Relaxed structures: I4/mmm MoSi2(001) on Pmn21 Cu2HgSiSe4(010)

10 cells of MoSi2(001) on 2 of Cu2HgSiSe4(010), with [100] along [001]; the film is strained by +2.8% and +0.1% in the plane and −0.1% along its normal. The learned potential PET-MAD placed the film on the substrate, for up to three pairs of terminations. DFT then relaxed up to 6 Å on each side of the interface, with the rest of the substrate held and the rest of the film rigid, and the same atoms of each slab alone.

The interface (32 Cu, 16 Hg, 30 Mo, 64 Se and 76 Si atoms), relaxed in r2SCAN+rVV10:
218
Lattice="6.5741 0 0 0 16.0053 0 0 0 50.4" pbc="T T F"
Se 0.906 2.204 6.679
Se 0.906 5.802 6.681
Se 0.906 10.207 6.679
Se 0.906 13.805 6.681
Se 4.384 3.998 7.409
Se 4.384 12 7.409
Cu 3.062 5.92 7.549
Cu 3.062 13.922 7.549
Cu 3.06 2.074 7.552
Cu 3.06 10.077 7.552
Si 0.088 4.004 7.817
Si 0.088 12.007 7.817
Hg 0.127 0.005 7.973
Hg 0.127 8.008 7.973
Se 3.989 7.999 8.114
Se 3.989 16.002 8.114
Hg 3.29 3.996 9.944
Hg 3.29 11.998 9.944
Se 0.615 4.004 10.068
Se 0.615 12.007 10.068
Si 3.332 -0.001 10.3
Si 3.332 8.002 10.3
Se 1.048 0 10.498
Se 1.048 8.002 10.498
Cu 0.007 2.009 11.245
Cu 0.007 5.994 11.245
Cu 0.007 10.011 11.245
Cu 0.007 13.997 11.245
Se 4.195 1.814 11.376
Se 4.195 6.189 11.376
Se 4.195 9.817 11.376
Se 4.195 14.191 11.376
Se 0.908 2.187 13.49
Se 0.908 5.815 13.49
Se 0.908 10.19 13.49
Se 0.908 13.818 13.49
Cu 3.294 1.993 13.621
Cu 3.294 6.01 13.621
Cu 3.294 9.995 13.621
Cu 3.294 14.013 13.621
Se 4.335 4.001 14.391
Se 4.335 12.004 14.391
Si 0.053 4.001 14.607
Si 0.053 12.004 14.607
Se 3.908 0 14.802
Hg 6.564 0 14.791
Se 3.908 8.003 14.802
Hg 6.564 8.003 14.791
Se 0.621 4.001 16.836
Hg 3.277 4.001 16.846
Se 0.621 12.004 16.836
Hg 3.277 12.004 16.846
Si 3.34 0 17.03
Si 3.34 8.003 17.03
Se 1.048 0 17.246
Se 1.048 8.003 17.246
Cu 0.007 2.009 18.017
Cu 0.007 5.994 18.017
Cu 0.007 10.011 18.017
Cu 0.007 13.997 18.017
Se 4.195 1.814 18.148
Se 4.195 6.189 18.148
Se 4.195 9.817 18.148
Se 4.195 14.191 18.148
Se 0.908 2.187 20.262
Se 0.908 5.815 20.262
Se 0.908 10.19 20.262
Se 0.908 13.818 20.262
Cu 3.294 1.993 20.393
Cu 3.294 6.01 20.393
Cu 3.294 9.995 20.393
Cu 3.294 14.013 20.393
Se 4.335 4.001 21.164
Se 4.335 12.004 21.164
Si 0.053 4.001 21.379
Si 0.053 12.004 21.379
Se 3.908 0 21.574
Hg 6.564 0 21.564
Se 3.908 8.003 21.574
Hg 6.564 8.003 21.564
Se 0.621 4.001 23.608
Hg 3.277 4.001 23.618
Se 0.621 12.004 23.608
Hg 3.277 12.004 23.618
Si 3.34 0 23.803
Si 3.34 8.003 23.803
Se 1.048 0 24.018
Se 1.048 8.003 24.018
Cu 0.007 2.009 24.789
Cu 0.007 5.994 24.789
Cu 0.007 10.011 24.789
Cu 0.007 13.997 24.789
Se 4.195 1.814 24.92
Se 4.195 6.189 24.92
Se 4.195 9.817 24.92
Se 4.195 14.191 24.92
Se 0.908 2.187 27.034
Se 0.908 5.815 27.034
Se 0.908 10.19 27.034
Se 0.908 13.818 27.034
Cu 3.259 1.954 27.153
Cu 3.258 6.053 27.151
Cu 3.312 10.175 27.173
Cu 3.312 13.832 27.173
Se 4.44 4.004 27.515
Si 0.064 4.002 28.157
Se 3.945 8.033 28.199
Si 0.081 12.004 28.225
Se 3.94 15.975 28.198
Se 4.342 12.004 28.328
Hg 0.044 8.019 28.363
Hg 0.037 15.989 28.356
Hg 2.941 3.989 29.595
Si 3.458 0.254 30.405
Se 0.563 4.003 30.429
Si 3.464 7.741 30.405
Se 1.004 12.003 30.395
Se 1.226 8.024 30.803
Se 1.219 15.982 30.799
Se 4.32 2.23 31.183
Se 4.319 5.76 31.181
Hg 3.845 11.995 31.211
Se 4.807 9.238 31.389
Se 4.796 14.755 31.387
Cu 0.032 1.924 32.017
Cu 0.028 6.077 32.022
Cu 0.889 10.235 32.121
Cu 0.847 13.767 32.117
Si 4.538 2.326 33.638
Si 4.537 5.664 33.636
Si 4.653 11.996 33.627
Si 1.49 2.404 33.658
Si 1.488 5.585 33.659
Si 1.338 8.65 33.712
Si 4.62 8.758 33.671
Si 1.363 12.002 33.651
Si 4.621 15.235 33.671
Si 1.338 15.339 33.712
Mo 6.294 10.376 34.826
Mo 6.293 13.617 34.825
Mo 2.996 0.771 34.908
Mo 6.24 0.816 34.862
Mo 3.015 3.994 34.871
Mo 6.23 3.993 34.878
Mo 2.997 7.217 34.909
Mo 6.241 7.171 34.862
Mo 2.997 10.391 34.905
Mo 2.998 13.604 34.906
Si 1.319 2.41 36.141
Si 1.319 5.578 36.141
Si 1.349 11.996 36.137
Si 4.64 11.996 36.134
Si 4.643 2.409 36.172
Si 4.644 5.578 36.172
Si 1.332 8.8 36.169
Si 4.652 8.803 36.178
Si 1.331 15.193 36.169
Si 4.652 15.192 36.178
Si 6.27 3.994 37.444
Si 2.996 10.4 37.45
Si 6.273 10.406 37.447
Si 2.995 13.593 37.45
Si 6.273 13.587 37.448
Si 2.988 0.797 37.461
Si 6.272 0.795 37.454
Si 2.985 3.994 37.456
Si 2.989 7.191 37.461
Si 6.272 7.193 37.453
Mo 1.345 2.393 38.751
Mo 4.632 2.393 38.751
Mo 1.345 5.594 38.751
Mo 4.632 5.594 38.751
Mo 1.345 8.795 38.751
Mo 4.632 8.795 38.751
Mo 1.345 11.997 38.751
Mo 4.632 11.997 38.751
Mo 1.345 15.198 38.751
Mo 4.632 15.198 38.751
Si 2.989 0.793 40.019
Si 6.276 0.793 40.019
Si 2.989 3.994 40.019
Si 6.276 3.994 40.019
Si 2.989 7.195 40.019
Si 6.276 7.195 40.019
Si 2.989 10.396 40.019
Si 6.276 10.396 40.019
Si 2.989 13.597 40.019
Si 6.276 13.597 40.019
Si 1.348 2.394 41.311
Si 4.635 2.394 41.311
Si 1.348 5.595 41.311
Si 4.635 5.595 41.311
Si 1.348 8.796 41.311
Si 4.635 8.796 41.311
Si 1.348 11.997 41.311
Si 4.635 11.997 41.311
Si 1.348 15.198 41.311
Si 4.635 15.198 41.311
Mo 2.992 0.793 42.572
Mo 6.279 0.793 42.572
Mo 2.992 3.994 42.572
Mo 6.279 3.994 42.572
Mo 2.992 7.195 42.572
Mo 6.279 7.195 42.572
Mo 2.992 10.396 42.572
Mo 6.279 10.396 42.572
Mo 2.992 13.597 42.572
Mo 6.279 13.597 42.572
Si 1.351 2.392 43.79
Si 4.638 2.392 43.79
Si 1.351 5.593 43.79
Si 4.638 5.593 43.79
Si 1.351 8.794 43.79
Si 4.638 8.794 43.79
Si 1.351 11.995 43.79
Si 4.638 11.995 43.79
Si 1.351 15.196 43.79
Si 4.638 15.196 43.79

The strained slab of I4/mmm MoSi2(001) alone (30 Mo and 60 Si atoms), relaxed in r2SCAN+rVV10:
90
Lattice="6.5741 0 0 0 16.0053 0 0 0 24" pbc="T T F"
Si 1.338 2.394 6.958
Si 4.625 2.394 6.958
Si 1.338 5.595 6.958
Si 4.625 5.595 6.958
Si 1.338 8.796 6.958
Si 4.625 8.796 6.958
Si 1.338 11.997 6.958
Si 4.625 11.997 6.958
Si 1.338 15.198 6.958
Si 4.625 15.198 6.958
Mo 2.982 0.793 8.137
Mo 6.269 0.793 8.137
Mo 2.982 3.994 8.137
Mo 6.269 3.994 8.137
Mo 2.982 7.195 8.137
Mo 6.269 7.195 8.137
Mo 2.982 10.396 8.137
Mo 6.269 10.396 8.137
Mo 2.982 13.598 8.137
Mo 6.269 13.598 8.137
Si 1.338 2.394 9.421
Si 4.625 2.394 9.421
Si 1.338 5.595 9.421
Si 4.625 5.595 9.421
Si 1.338 8.796 9.421
Si 4.625 8.796 9.421
Si 1.338 11.997 9.421
Si 4.625 11.997 9.421
Si 1.338 15.198 9.421
Si 4.625 15.198 9.421
Si 2.981 0.793 10.704
Si 6.268 0.793 10.704
Si 2.981 3.994 10.704
Si 6.268 3.994 10.704
Si 2.981 7.195 10.704
Si 6.268 7.195 10.704
Si 2.981 10.397 10.704
Si 6.268 10.397 10.704
Si 2.981 13.598 10.704
Si 6.268 13.598 10.704
Mo 1.338 2.394 12.005
Mo 4.625 2.394 12.005
Mo 1.338 5.595 12.005
Mo 4.625 5.595 12.005
Mo 1.338 8.796 12.005
Mo 4.625 8.796 12.005
Mo 1.338 11.997 12.005
Mo 4.625 11.997 12.005
Mo 1.338 15.198 12.005
Mo 4.625 15.198 12.005
Si 2.982 0.793 13.272
Si 6.269 0.793 13.272
Si 2.982 3.994 13.272
Si 6.269 3.994 13.272
Si 2.982 7.196 13.272
Si 6.269 7.196 13.272
Si 2.982 10.397 13.272
Si 6.269 10.397 13.272
Si 2.982 13.598 13.272
Si 6.269 13.598 13.272
Si 1.341 2.394 14.565
Si 4.628 2.394 14.565
Si 1.341 5.595 14.565
Si 4.628 5.595 14.565
Si 1.341 8.796 14.565
Si 4.628 8.796 14.565
Si 1.341 11.998 14.565
Si 4.628 11.998 14.565
Si 1.341 15.199 14.565
Si 4.628 15.199 14.565
Mo 2.985 0.793 15.825
Mo 6.272 0.793 15.825
Mo 2.985 3.995 15.825
Mo 6.272 3.995 15.825
Mo 2.985 7.196 15.825
Mo 6.272 7.196 15.825
Mo 2.985 10.397 15.825
Mo 6.272 10.397 15.825
Mo 2.985 13.598 15.825
Mo 6.272 13.598 15.825
Si 1.343 2.393 17.043
Si 4.631 2.393 17.043
Si 1.343 5.593 17.043
Si 4.631 5.593 17.043
Si 1.343 8.795 17.043
Si 4.631 8.795 17.043
Si 1.343 11.996 17.043
Si 4.631 11.996 17.043
Si 1.343 15.197 17.043
Si 4.631 15.197 17.043
